Relaxed structures: I4/mmm La2O2Te(103) on F-43m ScNiSb(110)

3 cells of La2O2Te(103) on 4 of ScNiSb(110), with [33-1] along [1-1-1]; the film is strained by −1.7% and −4.5% in the plane and +2.9% along its normal. The learned potential PET-MAD placed the film on the substrate, for up to three pairs of terminations. DFT then relaxed up to 6 Å on each side of the interface, with the rest of the substrate held and the rest of the film rigid, and the same atoms of each slab alone.

The interface (42 La, 44 Ni, 42 O, 44 Sb, 44 Sc and 21 Te atoms), relaxed in r2SCAN+rVV10:
237
Lattice="8.5783 6.0657 0 -8.5783 6.0657 0 0 0 57.6" pbc="T T F"
Sb 0 3.015 6.903
Sb -4.289 9.081 6.903
Sb 0 9.081 6.903
Sb 4.29 9.081 6.903
Sc -4.288 6.031 7.106
Sc 0.001 6.031 7.106
Sc 4.29 6.031 7.106
Sc 0.001 12.096 7.106
Ni -2.145 4.454 7.206
Ni 2.144 4.454 7.206
Ni -2.145 10.52 7.206
Ni 2.144 10.52 7.206
Ni 0 1.508 9.201
Sc -2.142 3.027 9.156
Sc 2.147 3.027 9.156
Sb -6.434 6.076 9.186
Sb -2.145 6.076 9.186
Sb 2.144 6.076 9.186
Sb 6.433 6.076 9.186
Ni -4.289 7.574 9.201
Ni 0 7.574 9.201
Ni 4.289 7.574 9.201
Sc -2.142 9.093 9.156
Sc 2.147 9.093 9.156
Sc 0.002 0.001 11.321
Sb -4.29 3.034 11.319
Sb -0.001 3.034 11.319
Sb 4.288 3.034 11.319
Ni -2.145 4.547 11.321
Ni 2.144 4.547 11.321
Sc -4.287 6.067 11.321
Sc 0.002 6.067 11.321
Sc 4.291 6.067 11.321
Sb -0.001 9.1 11.319
Ni -2.145 10.612 11.321
Ni 2.144 10.612 11.321
Ni 0 1.516 13.447
Sc -2.145 3.033 13.447
Sc 2.145 3.033 13.447
Sb -6.434 6.066 13.447
Sb -2.145 6.066 13.447
Sb 2.145 6.066 13.447
Sb 6.434 6.066 13.447
Ni -4.289 7.582 13.447
Ni 0 7.582 13.447
Ni 4.289 7.582 13.447
Sc -2.145 9.099 13.447
Sc 2.145 9.099 13.447
Sc 0 0 15.591
Sb -4.289 3.033 15.591
Sb 0 3.033 15.591
Sb 4.289 3.033 15.591
Ni -6.434 4.549 15.591
Ni -2.145 4.549 15.591
Ni 2.145 4.549 15.591
Ni 6.434 4.549 15.591
Sc -4.289 6.066 15.591
Sc 0 6.066 15.591
Sc 4.289 6.066 15.591
Sb 0 9.099 15.591
Ni 0 1.516 17.736
Sc -2.145 3.033 17.736
Sc 2.145 3.033 17.736
Sb -6.434 6.066 17.736
Sb -2.145 6.066 17.736
Sb 2.145 6.066 17.736
Sb 6.434 6.066 17.736
Ni -4.289 7.582 17.736
Ni 0 7.582 17.736
Ni 4.289 7.582 17.736
Sc -2.145 9.099 17.736
Sc 2.145 9.099 17.736
Sc 0 0 19.88
Sb -4.289 3.033 19.88
Sb 0 3.033 19.88
Sb 4.289 3.033 19.88
Ni -6.434 4.549 19.88
Ni -2.145 4.549 19.88
Ni 2.145 4.549 19.88
Ni 6.434 4.549 19.88
Sc -4.289 6.066 19.88
Sc 0 6.066 19.88
Sc 4.289 6.066 19.88
Sb 0 9.099 19.88
Ni 0 1.516 22.025
Sc -2.145 3.033 22.025
Sc 2.145 3.033 22.025
Sb -6.434 6.066 22.025
Sb -2.145 6.066 22.025
Sb 2.145 6.066 22.025
Sb 6.434 6.066 22.025
Ni -4.289 7.582 22.025
Ni 0 7.582 22.025
Ni 4.289 7.582 22.025
Sc -2.145 9.099 22.025
Sc 2.145 9.099 22.025
Sb 4.268 3.024 24.148
Sb -0.002 9.092 24.144
Sb 0.01 3.026 24.158
Ni 2.145 4.55 24.166
Ni -6.432 4.552 24.152
Ni -2.14 4.55 24.159
Ni 6.424 4.556 24.152
Sc -4.287 6.047 24.176
Sc -0.001 6.048 24.169
Sc 4.289 6.053 24.177
Sb 4.298 9.09 24.151
Sc -0.002 12.118 24.171
Ni -0.008 7.535 26.245
Sc -2.196 9.077 26.224
Ni -0.002 1.491 26.257
Sc -2.124 3.032 26.284
Sc 2.154 3.029 26.336
Sb -6.447 6.089 26.32
Sb -2.134 6.08 26.338
Sb 2.141 6.075 26.336
Sb 6.439 6.104 26.332
Ni -4.287 7.529 26.271
Ni 4.3 7.538 26.282
Sc 2.164 9.079 26.264
Sb -0.106 9.151 28.226
Ni 2.161 10.474 28.226
Ni 2.161 4.455 28.304
Ni 6.358 4.555 28.314
Sb -4.247 3.039 28.382
Ni -2.124 4.539 28.351
Sb -0.006 2.974 28.466
Sc -4.297 5.986 28.491
Sc 4.254 6.088 28.529
Sb -4.238 9.049 28.485
Sc 0.045 6.132 28.578
Sc 0.008 12.027 28.571
O 0.287 6.794 30.474
O 0.298 11.494 30.506
La 1.177 9.156 31.092
O 0.358 3.183 31.421
Te -4.718 5.247 31.432
La -1.949 3.151 31.487
La 6.607 5.125 31.518
Te 3.902 7.069 31.468
La -2.007 7.173 31.505
La 1.184 1.179 31.751
La 1.212 5.126 31.868
Te 3.913 3.15 32.026
O -0.88 9.165 32.129
O -1.112 1.065 32.324
O -1.138 5.224 32.365
O -2.449 3.136 33.829
O 6.229 5.125 33.875
O -2.377 7.205 33.857
Te 1.236 7.172 34.609
La 3.919 9.199 34.635
Te 1.233 11.234 34.562
La -1.521 1.123 34.68
La 3.98 5.128 34.69
La -1.537 5.152 34.699
La -4.622 7.209 34.678
La -1.468 9.189 34.651
Te 1.187 3.138 34.852
O -3.751 5.146 35.45
O 4.843 7.192 35.453
O -3.658 9.196 35.526
O 3.475 5.157 37.001
O -5.103 7.179 37.001
O 3.475 9.201 37.001
La 1.25 1.122 37.735
La 1.25 5.166 37.735
La 1.25 9.21 37.735
Te -1.484 3.139 37.771
La 4.364 3.132 37.823
La -4.214 5.154 37.823
Te 7.094 5.161 37.771
Te -1.484 7.183 37.771
La 4.364 7.176 37.823
O 2.135 3.136 38.557
O -6.444 5.158 38.557
O 2.135 7.18 38.557
O 0.78 1.113 40.078
O 0.78 5.157 40.078
O 0.78 9.201 40.078
La -1.445 1.122 40.812
Te -4.179 3.139 40.848
La -1.445 5.166 40.812
Te 4.399 5.161 40.848
Te -4.179 7.183 40.848
La -1.445 9.21 40.812
La 1.669 3.132 40.9
La -6.909 5.154 40.9
La 1.669 7.176 40.9
O -0.56 3.136 41.634
O -0.561 7.18 41.634
O -0.56 11.224 41.634
O -1.915 5.157 43.154
O 6.664 7.179 43.154
O -1.915 9.201 43.154
La 4.438 3.144 43.889
La -4.14 5.166 43.889
Te 1.704 5.161 43.925
Te -6.874 7.183 43.925
La 4.438 7.188 43.889
Te 1.704 9.204 43.925
La -1.026 3.132 43.977
La -1.026 7.176 43.977
La -1.026 11.22 43.977
O -3.255 3.137 44.711
O 5.323 5.158 44.711
O -3.256 7.18 44.711
O 3.98 3.139 46.214
O -4.598 5.161 46.214
O 3.98 7.183 46.214
La 1.753 3.14 46.897
La -6.825 5.162 46.897
La 1.753 7.184 46.897
Te -0.972 1.116 47.013
Te -0.972 5.16 47.013
Te -0.972 9.204 47.013
La -3.687 3.139 47.055
La 4.891 5.161 47.055
La -3.687 7.183 47.055
O 2.628 5.161 47.734
O -5.95 7.183 47.734
O 2.628 9.205 47.734
O 1.321 3.14 49.259
O -7.257 5.162 49.259
O 1.321 7.184 49.259
Te -3.649 5.165 50.046
La 2.246 5.161 50.019
La -6.332 7.183 50.019
Te 4.929 7.187 50.046
Te -3.649 9.209 50.046
La 2.246 9.205 50.019
La -0.862 3.144 50.063
La -0.862 7.188 50.063
La -0.862 11.231 50.063
O 0.026 1.117 50.79
O 0.026 5.161 50.79
O 0.026 9.205 50.79

The strained slab of I4/mmm La2O2Te(103) alone (42 La, 42 O and 21 Te atoms), relaxed in r2SCAN+rVV10:
105
Lattice="8.5783 6.0657 0 -8.5783 6.0657 0 0 0 33.6" pbc="T T F"
O 0.26 3.121 6.815
O 0.26 7.165 6.815
O 0.26 11.209 6.815
La 1.158 1.1 7.537
La 1.158 5.144 7.537
La 1.158 9.188 7.537
La -1.953 3.122 7.609
Te 3.938 3.121 7.595
Te -4.64 5.143 7.595
La 6.626 5.144 7.609
La -1.953 7.166 7.609
Te 3.938 7.165 7.595
O -1.025 1.099 8.358
O -1.025 5.143 8.358
O -1.025 9.187 8.358
O -2.354 3.121 9.897
O 6.224 5.143 9.897
O -2.354 7.165 9.897
Te 1.24 3.121 10.616
La 3.962 5.143 10.591
La -4.617 7.165 10.591
Te 1.24 7.165 10.616
La 3.962 9.187 10.591
Te 1.24 11.209 10.616
La -1.475 1.099 10.723
La -1.475 5.143 10.723
La -1.475 9.187 10.723
O -3.707 5.142 11.439
O 4.871 7.164 11.439
O -3.707 9.186 11.439
O 3.511 5.143 12.947
O -5.067 7.165 12.947
O 3.511 9.186 12.947
La 1.286 1.107 13.681
Te -1.448 3.124 13.717
Te 7.13 5.146 13.717
La 1.286 5.151 13.681
Te -1.448 7.168 13.717
La 1.286 9.195 13.681
La 4.4 3.117 13.769
La -4.178 5.139 13.769
La 4.4 7.161 13.769
O 2.17 3.122 14.503
O -6.408 5.144 14.503
O 2.17 7.166 14.503
O 0.816 1.099 16.024
O 0.816 5.143 16.024
O 0.816 9.186 16.024
La -1.409 1.107 16.758
Te -4.143 3.124 16.794
La 1.705 3.118 16.846
La -6.873 5.139 16.846
Te 4.435 5.146 16.794
La -1.409 5.151 16.758
Te -4.143 7.168 16.794
La 1.705 7.161 16.846
La -1.409 9.195 16.758
O -0.525 3.122 17.58
O -0.525 7.166 17.58
O -0.525 11.21 17.58
O -1.879 5.143 19.101
O 6.699 7.165 19.101
O -1.879 9.186 19.101
La -4.104 5.151 19.835
La 4.474 7.173 19.835
La -4.104 9.195 19.835
La -0.99 3.118 19.923
Te 1.74 5.146 19.871
Te -6.838 7.168 19.871
La -0.99 7.161 19.923
Te 1.74 9.19 19.871
La -0.99 11.205 19.923
O -3.22 3.122 20.657
O 5.358 5.144 20.657
O -3.22 7.166 20.657
O 4.016 3.125 22.16
O -4.562 5.147 22.16
O 4.016 7.169 22.16
La 1.789 3.126 22.843
La -6.789 5.147 22.843
La 1.789 7.169 22.843
Te -0.936 1.101 22.959
La -3.652 3.124 23.002
Te -0.936 5.145 22.959
La 4.927 5.146 23.002
La -3.652 7.168 23.002
Te -0.936 9.189 22.959
O 2.664 5.146 23.68
O -5.914 7.168 23.68
O 2.664 9.19 23.68
O 1.356 3.125 25.205
O -7.222 5.147 25.205
O 1.356 7.169 25.205
La -0.827 3.129 26.009
La 2.282 5.147 25.965
Te -3.613 5.151 25.992
La -6.296 7.169 25.965
La -0.827 7.173 26.009
Te 4.965 7.172 25.992
Te -3.613 9.194 25.992
La 2.282 9.191 25.965
La -0.827 11.217 26.009
O 0.062 1.103 26.736
O 0.062 5.146 26.736
O 0.062 9.19 26.736
